Relaxed structures: P-1 Bi4O7(010) on R-3m NaHoS2(0001)

1 cell of Bi4O7(010) on 4 of NaHoS2(0001), with [100] along [1-100]; the film is strained by +2.1% and +0.1% in the plane and −0.4% along its normal. The learned potential PET-MAD placed the film on the substrate, for up to three pairs of terminations. DFT then relaxed up to 6 Å on each side of the interface, with the rest of the substrate held and the rest of the film rigid, and the same atoms of each slab alone.

The interface (32 Bi, 12 Ho, 12 Na, 56 O and 24 S atoms), relaxed in r2SCAN+rVV10:
136
Lattice="-5.8987 -3.4056 0 3.9324 -6.8112 0 0 0 60.48" pbc="T T F"
Na -0.028 -6.828 7.639
Na -1.995 -3.422 7.639
S -0.011 -4.547 8.996
S -1.977 -1.142 8.996
S -1.961 -7.942 9.053
S -3.927 -4.536 9.053
Ho 1.983 -5.668 10.521
Ho 0.017 -2.263 10.521
Ho -1.988 -5.688 10.581
Ho -3.954 -2.283 10.581
S 0.019 -6.798 12.07
S -1.947 -3.392 12.07
S 1.945 -3.417 12.073
S -0.021 -0.011 12.073
Na -1.966 -7.946 13.851
Na -3.932 -4.541 13.851
Na 0 -4.541 13.851
Na -1.966 -1.135 13.851
S -1.966 -5.676 15.621
S 1.966 -5.676 15.621
S -3.932 -2.27 15.621
S 0 -2.27 15.621
Ho 0 -6.811 17.126
Ho -1.966 -3.406 17.126
Ho 1.966 -3.406 17.126
Ho 0 0 17.126
S -1.966 -7.946 18.632
S -3.932 -4.541 18.632
S 0 -4.541 18.632
S -1.966 -1.135 18.632
Na -1.966 -5.676 20.402
Na 1.966 -5.676 20.402
Na -3.932 -2.27 20.402
Na 0 -2.27 20.402
S -0.004 -6.81 22.175
S 3.931 -6.81 22.195
S -1.966 -3.408 22.174
S 1.965 -3.408 22.204
Ho -1.95 -7.946 23.714
Ho -0.018 -4.552 23.671
Ho -3.923 -4.527 23.709
Ho -1.994 -1.151 23.668
S -1.953 -5.666 25.191
S 1.967 -5.716 25.186
S -3.923 -2.267 25.214
S -0.032 -2.248 25.179
Bi 1.719 -3.548 27.163
Na -0.019 -6.844 27.419
Na -2.008 -3.4 27.385
Bi -0.105 -0.078 27.579
O 0.072 -4.472 28.037
O -1.841 -1.089 28.111
O -2.593 -8.065 28.269
O -4.362 -5.064 28.325
O -1.732 -10.077 29.826
O -2.627 -3.375 29.843
O -0.299 -7.377 29.852
Bi -0.307 -4.666 30.253
Bi -2.184 -1.283 30.285
Bi -2.199 -8.055 30.362
Bi -4.17 -4.684 30.408
O 1.764 -5.308 30.713
O 0.124 -2.554 30.799
O -2.643 -6.057 30.855
O -1.745 -8.271 32.38
O -4.118 -4.249 32.438
O -0.62 -4.662 32.597
O -2.417 -1.7 32.794
Bi 1.522 -5.981 33.48
Bi -2.178 -5.831 33.485
Bi -0.537 -2.629 33.685
Bi -4.237 -2.478 33.685
O -0.309 -6.754 34.395
O -2.101 -3.806 34.601
O 3.04 -6.981 34.727
O 1.418 -4.222 34.738
O -0.062 -2.415 36.226
O -2.836 -5.913 36.333
O -4.471 -3.142 36.49
Bi -0.63 -7.205 36.759
Bi -2.375 -3.814 36.836
Bi 1.45 -3.807 36.798
Bi -0.519 -0.402 36.795
O 1.467 -7.878 37.109
O -0.163 -5.105 37.258
O 2.97 -5.197 37.363
O 1.476 -3.381 38.855
O -0.151 -0.63 38.864
O -0.906 -7.199 38.996
O -2.697 -4.258 39.197
Bi -2.468 -8.383 39.914
Bi -2.7 -1.721 39.909
Bi -0.826 -5.181 40.114
Bi -4.527 -5.029 40.114
O -0.599 -9.306 40.825
O -2.391 -6.357 41.03
O 1.129 -6.774 41.167
O -1.182 -2.722 41.157
O -0.352 -4.967 42.656
O 2.773 -5.059 42.762
O 1.139 -2.288 42.92
Bi 1.161 -6.359 43.227
Bi -0.809 -2.953 43.225
Bi -4.852 -2.945 43.188
Bi -2.664 -6.366 43.265
O -2.755 -3.618 43.538
O -0.452 -7.657 43.687
O -1.252 -0.937 43.793
O 1.187 -5.933 45.285
O -0.441 -3.182 45.293
O -1.195 -9.751 45.425
O -2.986 -6.81 45.626
Bi -2.989 -4.273 46.338
Bi -0.791 -0.718 46.343
Bi -1.116 -7.732 46.543
Bi 1.082 -4.176 46.543
O -4.821 -5.047 47.254
O -2.657 -8.897 47.479
O -3.045 -2.443 47.518
O -1.447 -5.205 47.583
O -0.636 -7.474 49.118
O 2.501 -7.586 49.251
O 0.853 -4.785 49.32
Bi -3.046 -2.019 49.55
Bi -1.057 -5.486 49.601
Bi 0.884 -2.015 49.809
Bi 2.961 -5.439 49.864
O -2.954 -6.188 49.968
O -4.591 -3.299 50.043
O -1.64 -3.508 50.231
O 1.063 -8.426 51.705
O -0.648 -5.5 51.756
O 2.431 -5.71 52.036
O 0.361 -2.299 51.957
Bi -1.33 -3.288 52.343
Bi 0.845 -6.609 52.803

The strained slab of P-1 Bi4O7(010) alone (32 Bi and 56 O atoms), relaxed in r2SCAN+rVV10:
88
Lattice="-5.8987 -3.4056 0 3.9324 -6.8112 0 0 0 40.32" pbc="T T F"
Bi 1.753 -3.532 7.365
Bi -0.01 -0.04 7.845
O 0.19 -4.413 8.187
O -1.698 -1.034 8.219
O -2.669 -8.039 8.429
O -4.367 -5.139 8.477
O -5.601 -3.235 9.954
O -2.665 -3.428 10.117
O -0.35 -7.388 10.196
Bi -0.359 -4.701 10.327
Bi -2.239 -1.327 10.37
Bi -2.251 -8.061 10.572
Bi -4.189 -4.727 10.615
O 1.733 -5.341 10.856
O 0.102 -2.57 10.935
O -2.663 -6.073 11.048
O -1.86 -8.352 12.584
O -4.198 -4.287 12.635
O -0.645 -4.658 12.698
O -2.423 -1.702 12.895
Bi 1.517 -5.975 13.625
Bi -2.184 -5.826 13.63
Bi -0.542 -2.623 13.83
Bi -4.243 -2.473 13.83
O -0.314 -6.749 14.541
O -2.107 -3.801 14.746
O 3.035 -6.976 14.873
O 1.413 -4.217 14.884
O -0.067 -2.41 16.372
O -2.841 -5.907 16.478
O -4.476 -3.137 16.636
Bi -0.635 -7.2 16.904
Bi 1.445 -3.802 16.943
Bi -0.525 -0.397 16.941
Bi -2.38 -3.809 16.981
O 1.462 -7.872 17.254
O -0.168 -5.1 17.403
O 2.965 -5.192 17.509
O 1.471 -3.376 19.001
O -0.156 -0.625 19.009
O -0.911 -7.194 19.142
O -2.702 -4.253 19.342
Bi -2.473 -8.378 20.059
Bi -2.705 -1.716 20.054
Bi -0.832 -5.175 20.259
Bi -4.532 -5.024 20.26
O -0.604 -9.301 20.97
O -2.396 -6.352 21.175
O 1.123 -6.769 21.313
O -1.187 -2.717 21.302
O -0.357 -4.962 22.801
O 2.768 -5.054 22.908
O 1.133 -2.283 23.065
Bi -4.857 -2.94 23.334
Bi -2.67 -6.361 23.411
Bi 1.155 -6.354 23.373
Bi -0.814 -2.948 23.37
O -2.76 -3.613 23.683
O -0.457 -7.652 23.832
O -1.257 -0.932 23.938
O 1.181 -5.928 25.43
O -0.446 -3.177 25.438
O -1.201 -9.746 25.571
O -2.991 -6.805 25.771
Bi -2.994 -4.268 26.484
Bi -0.796 -0.713 26.489
Bi -1.121 -7.727 26.689
Bi 1.077 -4.171 26.689
O -4.826 -5.042 27.399
O -2.662 -8.892 27.625
O -1.452 -5.2 27.729
O -3.051 -2.438 27.664
O -0.641 -7.469 29.264
O 2.496 -7.581 29.396
O 0.848 -4.78 29.465
Bi -1.063 -5.481 29.747
Bi -3.051 -2.014 29.695
Bi 2.956 -5.434 30.009
Bi 0.879 -2.01 29.954
O -2.959 -6.183 30.114
O -4.596 -3.294 30.188
O -1.645 -3.503 30.376
O 1.058 -8.421 31.85
O -0.654 -5.495 31.902
O 0.356 -2.293 32.102
O 2.426 -5.705 32.182
Bi -1.335 -3.283 32.489
Bi 0.84 -6.604 32.948

The interface (32 Bi, 12 Ho, 12 Na, 56 O and 24 S atoms), relaxed in r2SCAN+rVV10:
136
Lattice="-5.8987 -3.4056 0 3.9324 -6.8112 0 0 0 60.48" pbc="T T F"
Na -0.028 -6.828 7.655
Na -1.995 -3.422 7.655
S -0.011 -4.547 9.012
S -1.977 -1.142 9.012
S -1.961 -7.942 9.069
S -3.927 -4.536 9.069
Ho 1.983 -5.668 10.537
Ho 0.017 -2.263 10.537
Ho -1.988 -5.688 10.596
Ho -3.954 -2.283 10.596
S 0.019 -6.798 12.086
S -1.947 -3.392 12.086
S 1.945 -3.417 12.089
S -0.021 -0.011 12.089
Na -1.966 -7.946 13.867
Na -3.932 -4.541 13.867
Na 0 -4.541 13.867
Na -1.966 -1.135 13.867
S -1.966 -5.676 15.636
S 1.966 -5.676 15.636
S -3.932 -2.27 15.636
S 0 -2.27 15.636
Ho 0 -6.811 17.142
Ho -1.966 -3.406 17.142
Ho 1.966 -3.406 17.142
Ho 0 0 17.142
S -1.966 -7.946 18.648
S -3.932 -4.541 18.648
S 0 -4.541 18.648
S -1.966 -1.135 18.648
Na -1.966 -5.676 20.417
Na 1.966 -5.676 20.417
Na -3.932 -2.27 20.417
Na 0 -2.27 20.417
S 0.002 -6.799 22.204
S -5.882 -3.401 22.195
S -1.961 -3.424 22.202
S 1.96 -3.412 22.216
Ho -1.948 -1.145 23.641
Ho -1.962 -7.931 23.698
Ho -3.927 -4.559 23.736
Ho -0.011 -4.539 23.749
S 1.976 -5.679 25.217
S -3.943 -2.281 25.184
S 0.005 -2.276 25.215
S -1.971 -5.679 25.269
Bi -2.057 -1.259 27.268
Na -0.214 -4.686 27.541
Bi -2.237 -8.029 27.584
Na -3.979 -4.726 27.556
O 3.47 -6.74 28.103
O 1.808 -3.77 28.154
O -2.105 -3.155 28.316
O 0.247 -7.183 28.366
O -1.994 -7.676 29.861
O -0.523 -4.947 29.941
O -3.671 -4.865 29.995
Bi 1.712 -3.611 30.323
Bi -0.055 -6.937 30.439
Bi -2.075 -3.577 30.376
Bi 0.01 -0.075 30.406
O -0.483 -2.224 30.603
O 1.863 -6.213 30.841
O -3.548 -2.139 30.98
O -2.068 -3.987 32.438
O -0.495 -6.803 32.473
O -1.864 -10.007 32.654
O -3.525 -6.957 32.831
Bi -3.99 -2.413 33.523
Bi 0.187 -2.287 33.518
Bi -1.933 -5.764 33.724
Bi 2.246 -5.639 33.723
O -4.126 -4.493 34.434
O -1.851 -8.278 34.639
O 0.295 -4.101 34.766
O -1.284 -1.317 34.777
O 1.824 -5.943 36.265
O 0.341 -8.695 36.372
O -1.241 -5.894 36.529
Bi 0.309 -4.54 36.834
Bi -3.575 -4.44 36.798
Bi -1.659 -1.137 36.837
Bi -1.707 -8.045 36.875
O -4.041 -6.593 37.147
O -5.627 -3.795 37.296
O -1.216 -3.148 37.402
O 1.891 -7.758 38.894
O 0.322 -4.973 38.903
O -3.442 -4.199 39.035
O -1.161 -7.988 39.235
Bi -3.357 -6.717 39.948
Bi -1.636 -3.438 39.953
Bi 0.422 -6.789 40.153
Bi -5.23 -3.258 40.153
O -1.771 -5.518 40.863
O -3.429 -2.492 41.069
O 2.649 -5.127 41.195
O 1.071 -2.342 41.206
O -5.652 -3.563 42.694
O -1.236 -2.909 42.801
O 1.114 -6.919 42.958
Bi -1.22 -5.465 43.227
Bi 2.664 -5.565 43.263
Bi -3.285 -2.259 43.304
Bi 0.696 -2.163 43.266
O -1.687 -7.618 43.577
O -3.272 -4.82 43.726
O 1.139 -4.173 43.831
O 2.677 -5.998 45.332
O 0.314 -1.972 45.323
O -1.087 -5.224 45.464
O -2.739 -2.202 45.665
Bi -1.002 -7.742 46.377
Bi 0.719 -4.463 46.382
Bi -2.875 -4.283 46.582
Bi -1.156 -1.003 46.582
O 0.584 -6.543 47.292
O -1.092 -3.502 47.527
O -0.905 -9.587 47.6
O -2.462 -6.688 47.598
O -3.317 -4.578 49.109
O 1.066 -3.898 49.272
O -0.553 -1.073 49.351
Bi -2.929 -6.602 49.631
Bi -4.819 -3.154 49.677
Bi -1.076 -3.19 49.721
Bi 1.326 -6.504 49.806
O -3.185 -1.906 49.919
O -2.449 -8.6 50.03
O -0.989 -5.878 50.271
O -3.168 -6.242 51.731
O -4.934 -3.782 51.682
O 1.157 -6.3 51.957
O -0.339 -3.485 52.117
Bi -0.695 -5.62 52.398
Bi 1.11 -2.096 52.778

The strained slab of P-1 Bi4O7(010) alone (32 Bi and 56 O atoms), relaxed in r2SCAN+rVV10:
88
Lattice="-5.8987 -3.4056 0 3.9324 -6.8112 0 0 0 40.32" pbc="T T F"
Bi 1.823 -8.01 7.428
Bi -2.259 -7.899 7.832
O 3.247 -6.613 8.098
O 1.796 -3.788 8.274
O 0.224 -7.252 8.482
O -1.969 -2.897 8.549
O -1.954 -7.642 9.948
O -0.494 -4.913 10.18
O -3.677 -4.814 10.316
Bi 1.614 -3.599 10.414
Bi -5.802 -3.514 10.507
Bi -2.055 -3.549 10.541
Bi -0.015 -6.911 10.575
O 1.896 -6.214 10.931
O -0.413 -2.229 10.852
O -3.545 -2.117 11.117
O -0.486 -6.801 12.597
O -2.018 -3.927 12.614
O -1.842 -10.006 12.685
O -3.529 -6.977 12.94
Bi -3.992 -2.42 13.633
Bi 0.185 -2.294 13.629
Bi -1.934 -5.771 13.834
Bi 2.245 -5.646 13.833
O -4.127 -4.5 14.544
O -1.852 -8.285 14.749
O 0.293 -4.109 14.876
O -1.285 -1.324 14.887
O 1.823 -5.95 16.375
O 0.34 -8.702 16.482
O -1.243 -5.901 16.639
Bi 0.307 -4.547 16.944
Bi -3.577 -4.447 16.908
Bi -1.661 -1.144 16.947
Bi -1.709 -8.052 16.985
O -4.043 -6.6 17.258
O -5.629 -3.802 17.407
O -1.217 -3.155 17.512
O 1.89 -7.765 19.004
O 0.321 -4.98 19.013
O -3.444 -4.206 19.145
O -1.163 -7.995 19.345
Bi -3.359 -6.724 20.058
Bi -1.637 -3.445 20.063
Bi 0.42 -6.796 20.263
Bi -5.232 -3.265 20.263
O -1.773 -5.525 20.973
O -3.43 -2.499 21.179
O 2.648 -5.134 21.305
O 1.069 -2.349 21.316
O -5.654 -3.57 22.804
O -1.238 -2.916 22.911
O 1.112 -6.926 23.068
Bi -1.222 -5.472 23.337
Bi 2.662 -5.572 23.373
Bi -3.286 -2.266 23.414
Bi 0.694 -2.17 23.376
O -1.688 -7.625 23.687
O -3.274 -4.827 23.836
O 1.137 -4.181 23.941
O 2.675 -6.005 25.442
O 0.312 -1.979 25.433
O -1.089 -5.231 25.574
O -2.741 -2.209 25.775
Bi -1.004 -7.749 26.487
Bi 0.717 -4.47 26.492
Bi -2.877 -4.29 26.692
Bi -1.157 -1.01 26.692
O 0.582 -6.55 27.402
O -1.094 -3.509 27.637
O -0.906 -9.594 27.71
O -2.464 -6.695 27.708
O -3.319 -4.585 29.219
O 1.065 -3.905 29.382
O -0.554 -1.079 29.461
Bi -2.93 -6.609 29.741
Bi -4.821 -3.161 29.787
Bi -1.078 -3.197 29.831
Bi 1.324 -6.511 29.916
O -3.187 -1.913 30.029
O -2.451 -8.607 30.14
O -0.991 -5.885 30.381
O -3.17 -6.249 31.841
O -4.935 -3.789 31.792
O 1.156 -6.307 32.066
O -0.341 -3.492 32.227
Bi -0.697 -5.627 32.508
Bi 1.109 -2.103 32.888
